Relaxed structures: ZnSe/Hg0.1875Zn0.4375Cd0.375S on GaAs(001)

Each layer is strained to the substrate's lattice, and an alloy is one quasirandom cell.

Bulk Hg0.1875Zn0.4375Cd0.375S, strained in its (001) plane (6 Cd, 3 Hg, 16 S and 7 Zn atoms), relaxed in r2SCAN+rVV10:
32
Lattice="7.9917 0 0 0 7.9917 0 0 0 11.2884" pbc="T T T"
Zn 4.033 0.038 0.619
Zn 4.031 3.959 0.627
Hg 7.941 0.048 0.673
Hg 7.935 3.938 0.653
S 2.134 0.004 1.952
S 2.131 3.997 1.974
S 5.849 0.12 2.089
S 5.841 3.867 2.116
Cd 2.056 1.986 3.506
Zn 5.922 1.974 3.496
Cd 2.073 6.011 3.496
Cd 5.943 6.004 3.482
S 7.865 2.011 4.785
S 0.01 5.978 4.933
S 4.121 1.877 4.975
S 4.009 6.117 5.11
Zn 4.039 0.042 6.426
Hg 7.943 0.05 6.447
Cd 7.936 3.943 6.428
Cd 4.038 3.956 6.395
S 2.138 0.129 7.778
S 5.85 0.004 7.912
S 2.009 3.878 7.87
S 5.967 3.999 8.004
Zn 2.077 1.979 9.199
Zn 5.928 1.981 9.206
Cd 2.084 6.022 9.204
Zn 5.927 6.016 9.21
S 0.007 1.975 10.315
S 7.881 6.004 10.448
S 4.003 1.998 10.577
S 4.131 5.996 10.706

A superlattice of the two layers (9 Cd, 5 Hg, 24 S, 24 Se and 34 Zn atoms), relaxed in r2SCAN:
96
Lattice="7.9917 0 0 0 7.9917 0 0 0 33.8662" pbc="T T T"
Zn 4.018 0.022 0.742
Zn 7.962 0.024 0.672
Zn 4.018 3.973 0.748
Zn 7.962 3.971 0.679
Se 1.978 0.029 2.084
Se 6.009 0.014 2.138
Se 1.978 3.981 2.091
Se 6.01 4.001 2.144
Zn 1.996 2.005 3.519
Zn 6.01 2.009 3.545
Zn 1.993 6.004 3.475
Zn 6.008 6.007 3.534
Se 0.015 2.014 4.939
Se 3.997 2.014 4.926
Se 0.021 6.012 4.921
Se 3.988 6.01 4.907
Zn 0.02 0.014 6.331
Zn 4.007 0.013 6.328
Zn 0.023 4.021 6.332
Zn 4.01 4.019 6.328
Se 2.011 0.018 7.739
Se 6.012 0.02 7.731
Se 2.013 4.014 7.741
Se 6.014 4.018 7.733
Zn 2.008 2.016 9.147
Zn 6.023 2.019 9.143
Zn 2.008 6.015 9.143
Zn 6.023 6.018 9.141
Se 4.015 2.007 10.534
Se 4.014 6.012 10.525
Se 0.02 2.009 10.573
Se 0.019 6.013 10.565
Zn 4.01 0.007 11.936
Zn 4.014 4.015 11.917
Zn 0.022 0.01 11.994
Zn 0.025 4.017 11.977
Se 5.984 4.007 13.344
Se 2.048 4.009 13.359
Se 2.044 7.982 13.381
Se 5.984 7.987 13.365
Zn 5.956 2.01 14.746
Zn 2.073 2.008 14.761
Zn 2.08 5.982 14.808
Zn 5.963 5.985 14.775
Se 0.011 2.013 16.036
Se 0.01 5.962 16.084
Se 4.018 2.004 16.246
Se 4.039 5.98 16.296
Zn 4.017 0.02 17.684
Hg 7.949 0.012 17.734
Zn 4.015 3.967 17.719
Hg 7.945 3.962 17.808
S 2.133 7.981 19.043
S 5.845 0.098 19.147
S 2.146 3.985 19.105
S 5.824 3.877 19.208
Cd 2.042 1.959 20.608
Zn 5.91 1.959 20.557
Cd 2.059 6.011 20.602
Cd 5.927 6.009 20.585
S 7.842 1.989 21.871
S 7.984 5.964 22.033
S 4.118 1.859 22.059
S 3.996 6.102 22.212
Zn 4.025 0.03 23.514
Hg 7.919 0.035 23.547
Cd 4.018 3.933 23.486
Cd 7.91 3.92 23.516
S 2.125 0.119 24.863
S 1.989 3.864 24.961
S 5.827 7.986 25.005
S 5.946 3.988 25.101
Zn 2.072 1.967 26.287
Zn 5.912 1.97 26.298
Cd 2.072 6.012 26.292
Zn 5.91 6.011 26.304
S 7.986 1.935 27.39
S 7.866 6.016 27.531
S 3.991 1.982 27.673
S 4.117 5.99 27.806
Zn 4.023 0.031 29.015
Zn 4.023 3.946 29.009
Hg 7.916 3.921 28.962
Hg 7.915 0.039 29.079
S 2.095 3.982 30.308
S 2.117 7.989 30.347
S 5.831 0.127 30.503
S 5.856 3.848 30.465
Cd 2.031 5.972 31.846
Cd 5.946 5.971 31.835
Cd 2.021 2.004 31.868
Zn 5.93 2.001 31.898
S 7.869 2 33.234
S 4.086 2.003 33.331
S 7.982 5.991 33.328
S 3.991 5.987 33.422
